Relaxed structures: P4/nmm BiOI(001) on P4/nmm SnO(001)

1 cell of BiOI(001) on 1 of SnO(001), with [010] along [100]; the film is strained by −4.9% and −4.9% in the plane and +7.8% along its normal. The learned potential PET-MAD placed the film on the substrate, for up to three pairs of terminations. DFT then relaxed up to 6 Å on each side of the interface, with the rest of the substrate held and the rest of the film rigid, and the same atoms of each slab alone.

The interface (4 Bi, 4 I, 14 O and 10 Sn atoms), relaxed in r2SCAN+rVV10:
32
Lattice="3.7972 0 0 0 3.7972 0 0 0 56" pbc="T T F"
Sn 3.792 1.901 7.395
O 3.792 0.004 8.557
O 1.893 1.902 8.557
Sn 1.894 0.003 9.709
Sn 0 1.899 12.301
O 0 0 13.452
O 1.899 1.899 13.452
Sn 1.899 0 14.604
Sn 0 1.899 17.072
O 0 0 18.223
O 1.899 1.899 18.223
Sn 1.899 0 19.375
Sn 0 1.899 21.842
O 0 0 22.994
O 1.899 1.899 22.994
Sn 1.899 0 24.146
Sn 0.002 1.899 26.667
O 0.002 0.001 27.817
O 1.901 1.899 27.817
Sn 1.901 0 28.971
I 0.006 1.897 32.149
Bi 1.905 3.795 34.101
O 1.905 1.897 35.39
O 0.006 3.796 35.39
Bi 0.007 1.897 36.679
I 1.905 3.795 38.647
I 0.005 1.896 42.078
Bi 1.905 3.796 44.045
O 1.904 1.896 45.338
O 0.006 3.794 45.334
Bi 0.003 1.895 46.633
I 1.901 3.794 48.596

The strained slab of P4/nmm BiOI(001) alone (4 Bi, 4 I and 4 O atoms), relaxed in r2SCAN+rVV10:
12
Lattice="3.7972 0 0 0 3.7972 0 0 0 30.24" pbc="T T F"
I 0.008 1.898 6.901
Bi 1.905 3.796 8.857
O 1.906 1.898 10.147
O 0.007 3.796 10.147
Bi 0.008 1.898 11.435
I 1.906 3.796 13.403
I 0.006 1.896 16.833
Bi 1.906 3.796 18.801
O 1.905 1.897 20.094
O 0.007 3.795 20.09
Bi 0.004 1.896 21.388
I 1.902 3.795 23.352
